Relaxed crystal structures

LaNi4Ga (P-6m2), relaxed in r2SCAN:
{"group": "P-6m2", "cell": {"a": 5.151, "c": 3.842}, "sites": [["La", "1a", 0, 0, 0], ["Ni", "1c", "1/3", "2/3", 0], ["Ni", "3k", 0.4967, 0.5033, 0.5], ["Ga", "1e", "2/3", "1/3", 0]]}

La2Ni4Zn5 (Fmmm), relaxed in r2SCAN:
{"group": "Fmmm", "cell": {"a": 5.11, "b": 9.269, "c": 15.572}, "sites": [["La", "8i", 0, 0, 0.3564], ["Ni", "16m", 0, 0.1557, 0.1266], ["Zn", "4a", 0, 0, 0], ["Zn", "8e", 0.25, 0.25, 0], ["Zn", "8f", 0.25, 0.25, 0.25]]}

La2Ni2Ge (Immm), relaxed in r2SCAN:
{"group": "Immm", "cell": {"a": 4.352, "b": 5.407, "c": 8.584}, "sites": [["La", "4i", 0, 0, 0.2986], ["Ni", "4g", 0, 0.2602, 0], ["Ge", "2b", 0, 0.5, 0.5]]}

LaMgNi4 (F-43m), relaxed in BEEF-vdW:
{"group": "F-43m", "cell": {"a": 7.197}, "sites": [["La", "4a", 0, 0, 0], ["Mg", "4c", 0.25, 0.25, 0.25], ["Ni", "16e", 0.6233, 0.6233, 0.6233]]}
